Relaxed surfaces of La2Ir3Al9 (Cmcm)

Miller indices refer to the conventional cell with roughly a = 13.2 Å, b = 7.7 Å, c = 9.6 Å. A slab's termination, or an adsorbate's site, needn't be the most stable one. Unless it was free, the lattice is the bulk crystal's, which may come from another functional.

A (001) slab (36 Al, 12 Ir and 8 La atoms), relaxed in r2SCAN with the first 28 atoms held:
56
Lattice="7.6244 0 0 -3.732 6.6486 0 0 0 33.2014" pbc="T T F"
Al 2.542 0.027 12.639
Al -1.221 2.23 12.639
Al 2.589 4.423 12.953
Ir 0 0 13.333
Ir 3.884 2.19 13.333
Ir 0.009 4.459 13.333
Al 1.303 2.226 13.714
Al 5.113 4.419 14.028
Al 1.35 6.622 14.028
La 2.491 0.034 15.743
La -1.189 2.189 15.743
Al 3.338 3.032 15.743
Al 1.01 4.395 15.743
Al 3.374 5.762 15.743
Al 5.113 4.419 17.458
Al 1.35 6.622 17.458
Al 1.303 2.226 17.772
Ir 0 0 18.153
Ir 3.884 2.19 18.153
Ir 0.009 4.459 18.153
Al 2.589 4.423 18.533
Al 2.542 0.027 18.847
Al -1.221 2.23 18.847
Al 0.519 0.886 20.562
Al 2.882 2.254 20.562
Al 0.555 3.617 20.562
La 5.082 4.46 20.562
La 1.401 6.614 20.562
Al 5.087 0.08 7.794
Al -2.42 4.475 7.794
Al 1.312 2.241 8.231
Ir 3.891 2.256 8.627
Ir 0.063 4.497 8.627
Al 2.612 4.462 8.579
Ir 3.888 6.641 8.613
Al 2.559 0.042 8.845
Al -1.216 2.252 8.845
Al 0.527 0.9 10.917
Al 2.861 2.205 10.936
Al 0.522 3.574 10.936
La 5.076 4.46 10.861
La 1.405 6.61 10.861
Al 2.542 0.033 22.351
Al -1.216 2.233 22.351
Al 2.592 4.427 22.646
Ir 3.9 2.172 22.934
Ir -0.015 4.464 22.934
Ir 0.016 0.028 22.951
Al 1.295 2.213 23.412
Al 5.083 0.011 23.662
Al -2.478 4.438 23.662
Al 3.35 3.062 25.274
Al 1.031 4.42 25.274
Al 3.382 5.777 25.34
La 2.515 0.028 25.618
La -1.206 2.207 25.618

A (001) slab (72 Al, 24 Ir and 16 La atoms), relaxed in r2SCAN:
112
Lattice="7.7042 0 0 0 13.1595 0 0 0 34.9167" pbc="T T F"
La 2.629 4.477 7.744
La 2.629 8.683 7.744
Al 4.905 6.58 7.863
Al 7.246 5.276 8.069
Al 7.246 7.884 8.069
Al 5.148 4.303 9.469
Al 5.148 8.857 9.469
Al 1.293 2.14 9.575
Al 1.293 11.019 9.575
Al 5.135 0 9.841
Al 1.302 6.58 9.962
Ir 3.818 6.58 10.246
Ir 3.817 2.249 10.259
Ir 0.036 4.302 10.285
Ir 0.036 8.858 10.285
Ir 3.817 10.91 10.259
Ir 0.036 0 10.383
Al 2.618 0 10.52
Al 6.381 6.58 10.543
Al 6.39 2.164 10.631
Al 6.39 10.995 10.631
Al 2.563 4.374 10.913
Al 2.563 8.785 10.913
Al 4.306 1.349 12.629
La 5.177 4.422 12.601
Al 0.471 5.228 12.646
Al 2.852 6.58 12.639
Al 0.471 7.932 12.646
La 5.177 8.738 12.601
Al 4.306 11.81 12.629
Al 6.61 0 12.658
La 1.249 2.09 12.651
La 1.249 11.07 12.651
Al 2.558 4.385 14.332
Al 2.558 8.775 14.332
Al 6.371 2.162 14.396
Al 6.371 10.997 14.396
Al 2.581 0 14.702
Al 6.421 6.58 14.666
Ir 7.697 4.332 15.032
Ir 3.856 6.58 15.026
Ir 7.697 8.827 15.032
Ir 7.698 0 15.078
Ir 3.841 2.242 15.062
Ir 3.841 10.917 15.062
Al 1.278 6.58 15.404
Al 5.112 0 15.486
Al 1.297 2.181 15.749
Al 5.154 4.395 15.727
Al 5.154 8.764 15.727
Al 1.297 10.978 15.749
La 2.557 4.447 17.435
Al 7.249 5.23 17.442
Al 4.873 6.58 17.439
Al 7.249 7.93 17.442
La 2.557 8.713 17.435
Al 1.021 0 17.478
Al 3.397 1.35 17.475
La 6.409 2.133 17.482
La 6.409 11.027 17.482
Al 3.397 11.81 17.475
Al 1.302 2.185 19.19
Al 5.149 4.398 19.168
Al 5.149 8.761 19.168
Al 1.302 10.975 19.19
Al 1.26 6.58 19.431
Al 5.13 0 19.512
Ir 3.846 6.58 19.839
Ir 0.004 0 19.89
Ir 3.844 2.247 19.885
Ir 7.693 4.337 19.855
Ir 7.693 8.822 19.855
Ir 3.844 10.912 19.885
Al 6.433 6.58 20.215
Al 2.569 0 20.251
Al 2.519 4.417 20.52
Al 2.519 8.742 20.52
Al 6.41 2.195 20.584
Al 6.41 10.965 20.584
Al 6.704 0 22.278
Al 4.323 1.352 22.271
La 1.325 2.158 22.316
La 5.101 4.49 22.265
Al 0.454 5.231 22.288
Al 2.758 6.58 22.258
Al 0.454 7.929 22.288
La 5.101 8.67 22.265
La 1.325 11.001 22.316
Al 4.323 11.807 22.271
Al 6.415 2.205 24.004
Al 6.415 10.954 24.004
Al 2.537 4.415 24.286
Al 2.537 8.744 24.286
Al 2.529 0 24.373
Al 6.47 6.58 24.397
Ir 3.888 6.58 24.534
Ir 3.888 2.278 24.632
Ir 3.888 10.882 24.632
Ir 7.67 0 24.671
Ir 7.669 4.33 24.657
Ir 7.669 8.829 24.657
Al 5.154 0 24.955
Al 1.283 6.58 25.076
Al 5.145 4.44 25.342
Al 5.145 8.72 25.342
Al 1.296 2.277 25.448
Al 1.296 10.882 25.448
Al 3.394 1.304 26.848
Al 3.394 11.856 26.848
Al 1.053 0 27.053
La 6.482 2.103 27.173
La 6.482 11.056 27.173
